Relaxed structures: R-3 Mo3Te4(01-12) on R-3m RbTmS2(0001)

2 cells of Mo3Te4(01-12) on 10 of RbTmS2(0001), with [01-1-1] along [1-100]; the film is strained by −3.1% and −3.1% in the plane and +3.0% along its normal. The learned potential PET-MAD placed the film on the substrate, for up to three pairs of terminations. DFT then relaxed up to 6 Å on each side of the interface, with the rest of the substrate held and the rest of the film rigid, and the same atoms of each slab alone.

The interface (36 Mo, 30 Rb, 60 S, 48 Te and 30 Tm atoms), relaxed in r2SCAN+rVV10:
204
Lattice="-5.9726 -3.4483 0 9.9543 -17.2414 0 0 0 53.76" pbc="T T F"
Rb 5.951 -17.254 6.52
Rb 3.961 -13.806 6.52
Rb 1.97 -10.357 6.52
Rb -0.021 -6.909 6.52
Rb -2.012 -3.461 6.52
S 3.979 -18.39 8.606
S 1.988 -14.941 8.606
S 5.967 -14.944 8.588
S -0.002 -11.493 8.606
S 3.976 -11.495 8.588
S -1.993 -8.045 8.606
S 1.986 -8.047 8.588
S -3.984 -4.597 8.606
S -0.005 -4.599 8.588
S -1.996 -1.15 8.588
Tm 3.961 -16.102 10.105
Tm 7.973 -16.087 10.074
Tm 1.97 -12.654 10.105
Tm 5.982 -12.639 10.074
Tm -0.021 -9.206 10.105
Tm 3.991 -9.191 10.074
Tm -2.012 -5.757 10.105
Tm 2 -5.742 10.074
Tm -4.003 -2.309 10.105
Tm 0.009 -2.294 10.074
S 5.981 -17.233 11.599
S 9.94 -17.247 11.6
S 3.99 -13.785 11.599
S 7.949 -13.799 11.6
S 5.959 -10.35 11.6
S 2 -10.337 11.599
S 0.009 -6.889 11.599
S 3.968 -6.902 11.6
S 1.977 -3.454 11.6
S -1.982 -3.44 11.599
Rb 3.982 -18.391 13.922
Rb 1.991 -14.943 13.922
Rb 5.973 -14.943 13.922
Rb 0 -11.494 13.922
Rb 3.982 -11.494 13.922
Rb -1.991 -8.046 13.922
Rb 1.991 -8.046 13.922
Rb -3.982 -4.598 13.922
Rb 0 -4.598 13.922
Rb -1.991 -1.149 13.922
S 3.982 -16.092 16.271
S 7.963 -16.092 16.271
S 1.991 -12.644 16.271
S 5.973 -12.644 16.271
S 0 -9.195 16.271
S 3.982 -9.195 16.271
S -1.991 -5.747 16.271
S 1.991 -5.747 16.271
S -3.982 -2.299 16.271
S 0 -2.299 16.271
Tm 5.973 -17.241 17.724
Tm 3.982 -13.793 17.724
Tm 7.963 -13.793 17.724
Tm 1.991 -10.345 17.724
Tm 5.973 -10.345 17.724
Tm 0 -6.897 17.724
Tm 3.982 -6.896 17.724
Tm -1.991 -3.448 17.724
Tm 1.991 -3.448 17.724
Tm 0 0 17.724
S 3.982 -18.391 19.177
S 1.991 -14.943 19.177
S 5.973 -14.943 19.177
S 0 -11.494 19.177
S 3.982 -11.494 19.177
S -1.991 -8.046 19.177
S 1.991 -8.046 19.177
S -3.982 -4.598 19.177
S 0 -4.598 19.177
S -1.991 -1.149 19.177
Rb 3.982 -16.092 21.527
Rb 7.963 -16.092 21.527
Rb 1.991 -12.644 21.527
Rb 5.973 -12.644 21.527
Rb 0 -9.195 21.527
Rb 3.982 -9.195 21.527
Rb -1.991 -5.747 21.527
Rb 1.991 -5.747 21.527
Rb -3.982 -2.299 21.527
Rb 0 -2.299 21.527
S 5.973 -17.235 23.841
S -5.959 -3.443 23.847
S 2.001 -17.215 23.859
S 0.008 -13.795 23.882
S 3.964 -13.79 23.868
S 1.983 -10.361 23.87
S -1.983 -10.348 23.868
S -0.017 -6.904 23.863
S -2.005 -3.459 23.851
S 1.987 -3.447 23.863
Tm 3.987 -18.383 25.326
Tm 5.988 -14.918 25.309
Tm -2.016 -8.061 25.348
Tm 2 -8.044 25.326
Tm -4.01 -4.606 25.346
Tm 0.003 -4.589 25.328
Tm -1.97 -1.146 25.3
Tm 1.976 -14.946 25.378
Tm -0.011 -11.513 25.369
Tm 3.993 -11.491 25.352
S 4.006 -16.083 26.75
S 7.992 -16.078 26.685
S 0.004 -9.201 26.747
S 1.975 -5.753 26.748
S -2.01 -5.73 26.748
S -3.965 -2.293 26.738
S 5.966 -12.658 26.777
S 2.005 -12.639 26.802
S 3.97 -9.196 26.762
S -0.024 -2.302 26.764
Rb 6.114 -17.185 28.83
Rb -0.097 -6.924 28.883
Rb 3.988 -13.869 29.041
Rb 1.99 -10.303 29.001
Rb -2.062 -3.458 29.004
Te 3.945 -18.017 31.534
Te -0.889 -9.343 31.507
Te 6.51 -15.183 31.828
Te 1.694 -6.523 31.857
Mo 6.417 -17.758 32.744
Mo 1.557 -9.082 32.752
Mo 4.46 -16.141 33.405
Mo -0.401 -7.463 33.397
Te 1.639 -11.689 33.454
Te -3.432 -3.121 33.454
Te 8.948 -17.613 33.701
Te 4.076 -8.956 33.743
Mo 4.413 -18.658 34.185
Mo -0.473 -9.98 34.174
Mo 6.888 -15.84 34.511
Mo 2.005 -7.171 34.534
Te 2.341 -16.871 34.898
Te -2.546 -8.192 34.858
Te 4.775 -14.052 35.081
Te -0.114 -5.383 35.093
Mo 6.832 -18.381 35.352
Mo 1.93 -9.717 35.364
Mo 4.843 -16.68 36.047
Mo -0.062 -8.012 36.044
Te 1.287 -14.028 36.569
Te -3.679 -5.421 36.569
Te 4.696 -19.343 36.804
Te -0.223 -10.672 36.791
Te 3.849 -11.022 36.96
Te -1.151 -2.392 36.953
Te 7.29 -16.351 37.158
Te 2.382 -7.694 37.184
Mo 3.726 -13.695 37.724
Mo -1.251 -5.075 37.724
Mo 1.69 -12.053 38.373
Mo -3.287 -3.432 38.373
Te 3.834 -16.291 38.712
Te -1.143 -7.67 38.712
Te 6.193 -13.396 38.79
Te 1.216 -4.776 38.79
Mo 1.718 -14.539 39.24
Mo -3.259 -5.918 39.24
Mo 4.116 -11.685 39.579
Mo -0.861 -3.064 39.579
Te -0.36 -12.826 40.024
Te -5.337 -4.205 40.024
Te 6.97 -18.554 40.109
Te 1.992 -9.933 40.109
Mo 4.144 -14.168 40.441
Mo -0.833 -5.548 40.441
Mo 2.106 -12.528 41.097
Mo -2.871 -3.907 41.097
Te 3.494 -18.522 41.569
Te -1.484 -9.902 41.569
Te 6.093 -15.528 41.948
Te 1.964 -15.171 41.864
Te 1.116 -6.907 41.948
Te -3.013 -6.55 41.864
Te 4.527 -12.184 42.264
Te -0.45 -3.564 42.264
Mo 5.917 -18.186 42.75
Mo 0.94 -9.566 42.75
Mo 3.924 -16.502 43.358
Mo -1.053 -7.881 43.358
Te 1.054 -12.173 43.746
Te -3.924 -3.552 43.746
Te 8.409 -17.897 43.88
Te 3.432 -9.277 43.88
Mo 3.868 -18.979 44.255
Mo -1.109 -10.359 44.255
Mo 6.282 -16.15 44.6
Mo 1.304 -7.529 44.6
Te 7.751 -13.774 45.046
Te 2.774 -5.153 45.046
Te 4.125 -14.495 45.218
Te -0.852 -5.874 45.218
Mo 6.304 -18.625 45.438
Mo 1.327 -10.004 45.438
Mo 4.326 -17.102 46.062
Mo -0.652 -8.482 46.062
Te 4.28 -19.705 46.909
Te -0.697 -11.084 46.909
Te 6.705 -16.674 47.304
Te 1.728 -8.053 47.304

The strained slab of R-3 Mo3Te4(01-12) alone (36 Mo and 48 Te atoms), relaxed in r2SCAN+rVV10:
84
Lattice="-5.9726 -3.4483 0 9.9543 -17.2414 0 0 0 28.8" pbc="T T F"
Te 3.964 -18.016 6.526
Te -1.012 -9.395 6.526
Te 6.567 -15.267 6.8
Te 1.591 -6.645 6.8
Mo 6.42 -17.803 7.74
Mo 1.443 -9.182 7.74
Mo 4.478 -16.137 8.375
Mo -0.498 -7.515 8.375
Te 1.534 -11.756 8.527
Te -3.444 -3.136 8.527
Te 8.939 -17.6 8.731
Te 3.963 -8.979 8.731
Mo 4.397 -18.66 9.192
Mo -0.58 -10.039 9.192
Mo 6.885 -15.838 9.513
Mo 1.908 -7.216 9.513
Te 2.327 -16.859 9.832
Te -2.649 -8.237 9.832
Te 4.764 -14.046 10.059
Te -0.213 -5.425 10.06
Mo 6.801 -18.375 10.384
Mo 1.824 -9.754 10.384
Mo 4.815 -16.671 11.034
Mo -0.161 -8.049 11.034
Te 1.25 -14.041 11.558
Te -3.727 -5.421 11.558
Te 4.656 -19.33 11.811
Te -0.321 -10.709 11.811
Te 3.791 -11.017 11.945
Te -1.186 -2.396 11.945
Te 7.26 -16.315 12.161
Te 2.283 -7.694 12.161
Mo 3.682 -13.696 12.713
Mo -1.296 -5.075 12.713
Mo 1.645 -12.053 13.363
Mo -3.332 -3.432 13.363
Te 3.789 -16.291 13.701
Te -1.188 -7.67 13.701
Te 6.148 -13.397 13.779
Te 1.171 -4.776 13.779
Mo 1.673 -14.539 14.229
Mo -3.304 -5.919 14.229
Mo 4.071 -11.685 14.568
Mo -0.906 -3.064 14.568
Te -0.405 -12.826 15.013
Te -5.382 -4.205 15.013
Te 6.925 -18.554 15.098
Te 1.948 -9.933 15.098
Mo 4.099 -14.169 15.43
Mo -0.878 -5.548 15.43
Mo 2.061 -12.528 16.086
Mo -2.916 -3.908 16.086
Te 3.449 -18.523 16.558
Te -1.529 -9.902 16.558
Te 6.048 -15.528 16.937
Te 1.919 -15.171 16.854
Te 1.071 -6.908 16.937
Te -3.058 -6.55 16.854
Te 4.482 -12.185 17.253
Te -0.495 -3.564 17.253
Mo 5.872 -18.187 17.739
Mo 0.895 -9.566 17.739
Mo 3.879 -16.502 18.347
Mo -1.098 -7.882 18.347
Te 1.009 -12.173 18.735
Te -3.968 -3.553 18.735
Te 8.364 -17.898 18.869
Te 3.387 -9.277 18.869
Mo 3.824 -18.98 19.244
Mo -1.154 -10.359 19.244
Mo 6.237 -16.15 19.589
Mo 1.26 -7.53 19.589
Te 7.707 -13.774 20.036
Te 2.729 -5.153 20.036
Te 4.08 -14.495 20.207
Te -0.897 -5.874 20.207
Mo 6.259 -18.625 20.427
Mo 1.282 -10.005 20.427
Mo 4.281 -17.102 21.052
Mo -0.696 -8.482 21.052
Te 4.235 -19.705 21.898
Te -0.742 -11.084 21.898
Te 6.66 -16.674 22.293
Te 1.683 -8.053 22.293
